Relaxed crystal structures

CaFeSi4O10 (P4/ncc), relaxed in r2SCAN+U:
{"group": "P4/ncc", "origin": 2, "cell": {"a": 7.393, "c": 15.164}, "sites": [["Ca", "4b", 0.75, 0.25, 0], ["Fe", "4c", 0.25, 0.25, 0.0787], ["Si", "16g", 0.002, 0.0787, 0.3524], ["O", "8f", 0.5437, 0.4563, 0.25], ["O", "16g", -0.0002, 0.6454, 0.4185], ["O", "16g", 0.0005, 0.2038, 0.8726]]}

Ca2FeCrO5 (Pnma), relaxed in r2SCAN+U:
{"group": "Pnma", "cell": {"a": 5.4, "b": 14.52, "c": 5.593}, "sites": [["Ca", "8d", 0.02, 0.106, 0.4758], ["Fe", "4c", 0.0554, 0.25, 0.9329], ["Cr", "4a", 0, 0, 0], ["O", "4c", 0.4053, 0.25, 0.8761], ["O", "8d", 0.0237, 0.6377, 0.9283], ["O", "8d", 0.238, 0.517, 0.2618]]}

Y2FeCrO6 (P21/c), relaxed in r2SCAN+U:
{"group": "P2_1/c", "cell": {"a": 5.266, "b": 5.569, "c": 9.229, "beta": 124.71}, "sites": [["Y", "4e", 0.2683, 0.0682, 0.7498], ["Fe", "2a", 0, 0, 0], ["Cr", "2d", 0.5, 0, 0.5], ["O", "4e", 0.1419, 0.0392, 0.2523], ["O", "4e", 0.2513, 0.6948, 0.0563], ["O", "4e", 0.3671, 0.1991, 0.057]]}

Y2FeCrO6 (P21/c), relaxed in r2SCAN+U:
{"group": "P2_1/c", "cell": {"a": 7.59, "b": 5.267, "c": 5.566, "beta": 90.17}, "sites": [["Y", "4e", 0.2518, 0.9816, 0.0677], ["Fe", "2c", 0, 0.5, 0], ["Cr", "2d", 0.5, 0.5, 0], ["O", "4e", 0.2531, 0.1106, 0.4607], ["O", "4e", 0.0566, 0.6923, 0.3042], ["O", "4e", 0.4439, 0.6943, 0.301]]}

Y2FeGaO6 (P21/c), relaxed in r2SCAN+U:
{"group": "P2_1/c", "cell": {"a": 5.274, "b": 5.573, "c": 9.243, "beta": 124.76}, "sites": [["Y", "4e", 0.2686, 0.0681, 0.7502], ["Fe", "2a", 0, 0, 0], ["Ga", "2d", 0.5, 0, 0.5], ["O", "4e", 0.1426, 0.0384, 0.2526], ["O", "4e", 0.2522, 0.6938, 0.0561], ["O", "4e", 0.366, 0.1981, 0.057]]}
